Relaxed crystal structures

TaOI2Br (C2/m), relaxed in r2SCAN+rVV10:
{"group": "C2/m", "cell": {"a": 14.419, "b": 3.845, "c": 12.518, "beta": 122.71}, "sites": [["Ta", "4i", 0.1333, 0, 0.2034], ["O", "4i", 0.3745, 0, 0.8111], ["I", "4i", 0.1065, 0, 0.9557], ["I", "4i", 0.3506, 0, 0.313], ["Br", "4i", 0.118, 0, 0.3879]]}

BaTaO2N (Pmc21), relaxed in r2SCAN+rVV10:
{"group": "Pmc2_1", "cell": {"a": 4.041, "b": 5.877, "c": 5.857}, "sites": [["Ba", "2a", 0, 0.7342, 0], ["Ta", "2b", 0.5, 0.2281, 0.0104], ["N", "2b", 0.5, -0.0011, 0.2363], ["O", "2b", 0.5, 0.494, 0.2255], ["O", "2a", 0, 0.2567, 0.9835]]}

LaTaON2 (Imma), relaxed in r2SCAN+rVV10:
{"group": "Imma", "cell": {"a": 5.741, "b": 7.907, "c": 5.766}, "sites": [["La", "4e", 0, 0.25, 0.5117], ["Ta", "4a", 0, 0, 0], ["O", "4e", 0, 0.25, 0.0811], ["N", "8g", 0.25, 0.9558, 0.25]]}

SmTaON2 (Pnma), relaxed in r2SCAN+rVV10:
{"group": "Pnma", "cell": {"a": 5.709, "b": 7.837, "c": 5.611}, "sites": [["Sm", "4c", 0.0421, 0.25, 0.9816], ["Ta", "4b", 0, 0, 0.5], ["O", "4c", 0.4745, 0.25, 0.1003], ["N", "8d", 0.2829, 0.0529, 0.7177]]}

LaTaON2 (Ima2), relaxed in r2SCAN+rVV10:
{"group": "Ima2", "cell": {"a": 7.881, "b": 5.786, "c": 5.771}, "sites": [["La", "4b", 0.25, 0.01, 0], ["Ta", "4a", 0, 0, 0.4956], ["O", "4b", 0.25, 0.5808, 0.0257], ["N", "8c", 0.0434, 0.2502, 0.2711]]}

LaTaN2S (P4mm), relaxed in r2SCAN+D4:
{"group": "P4mm", "cell": {"a": 3.928, "c": 5.784}, "sites": [["Ta", "1a", 0, 0, 0], ["S", "1a", 0, 0, 0.4074], ["N", "2c", 0.5, 0, 0.9015], ["La", "1b", 0.5, 0.5, 0.6531]]}

TaSiN2H (P3m1), relaxed in r2SCAN+rVV10:
{"group": "P3m1", "cell": {"a": 2.91, "c": 7.276}, "sites": [["Ta", "1a", 0, 0, 0], ["N", "1b", "1/3", "2/3", 0.1782], ["Si", "1b", "1/3", "2/3", 0.4144], ["N", "1c", "2/3", "1/3", 0.4854], ["H", "1b", "1/3", "2/3", 0.8446]]}

LaTaON2 (I212121), relaxed in r2SCAN+rVV10:
{"group": "I2_12_12_1", "cell": {"a": 5.701, "b": 8.05, "c": 5.737}, "sites": [["La", "4c", 0, 0.25, 0.7534], ["Ta", "4a", 0.9828, 0, 0.25], ["N", "4c", 0, 0.25, 0.3269], ["O", "4b", 0.25, 0.0452, 0], ["N", "4b", 0.25, 0.4626, 0]]}

LaTaON2 (Ima2), relaxed in r2SCAN+rVV10:
{"group": "Ima2", "cell": {"a": 8.201, "b": 5.657, "c": 5.675}, "sites": [["La", "4a", 0, 0, 0], ["Ta", "4b", 0.25, 0.0145, 0.4982], ["O", "4b", 0.25, 0.6911, 0.6607], ["N", "4a", 0, 0, 0.4686], ["N", "4b", 0.25, 0.193, 0.7868]]}

CsTaSeS2 (Cmc21), relaxed in r2SCAN+rVV10:
{"group": "Cmc2_1", "cell": {"a": 7.387, "b": 12.717, "c": 6.048}, "sites": [["Cs", "4a", 0, 0.3417, 0.75], ["Ta", "4a", 0, -0.0238, 0.0376], ["Se", "4a", 0, 0.1603, 0.2358], ["S", "8b", 0.2299, 0.9201, 0.2609]]}

SnTaO2N (P-1), relaxed in rev-vdW-DF2:
{"group": "P-1", "cell": {"a": 5.193, "b": 5.382, "c": 7.439, "alpha": 109.65, "beta": 91.42, "gamma": 118.85}, "sites": [["Sn", "2i", 0.107, 0.2039, 0.325], ["Ta", "2i", 0.3453, 0.6908, -0.0008], ["N", "2i", 0.4084, 0.1013, 0.1622], ["O", "2i", 0.059, 0.4598, 0.1591], ["O", "2i", 0.6986, 0.7396, 0.1589]]}

TaOI2Cl (C2/m), relaxed in r2SCAN+rVV10:
{"group": "C2/m", "cell": {"a": 14.386, "b": 3.84, "c": 11.815, "beta": 117.84}, "sites": [["Ta", "4i", 0.1116, 0, 0.1778], ["O", "4i", 0.6028, 0, 0.1647], ["Cl", "4i", 0.0871, 0, 0.9497], ["I", "4i", 0.3177, 0, 0.2629], ["I", "4i", 0.1037, 0, 0.3975]]}

TaOI2Cl (C2/m), relaxed in r2SCAN+rVV10:
{"group": "C2/m", "cell": {"a": 14.27, "b": 3.841, "c": 12.296, "beta": 123.33}, "sites": [["Ta", "4i", 0.1369, 0, 0.2094], ["O", "4i", 0.3709, 0, 0.8063], ["I", "4i", 0.1067, 0, 0.9547], ["I", "4i", 0.3575, 0, 0.3209], ["Cl", "4i", 0.1225, 0, 0.3856]]}

TaOI2Br (Cm), relaxed in r2SCAN+rVV10:
{"group": "Cm", "cell": {"a": 14.375, "b": 3.846, "c": 12.357, "beta": 120.02}, "sites": [["Ta", "2a", 0.1333, 0, 0.2034], ["Ta", "2a", 0.881, 0, 0.8044], ["O", "2a", 0.3893, 0, 0.8179], ["O", "2a", 0.6246, 0, 0.1899], ["I", "2a", 0.1136, 0, 0.9562], ["I", "2a", 0.9001, 0, 0.0496], ["I", "2a", 0.3451, 0, 0.3046], ["I", "2a", 0.1193, 0, 0.4089], ["Br", "2a", 0.9008, 0, 0.6194], ["Br", "2a", 0.6857, 0, 0.7146]]}
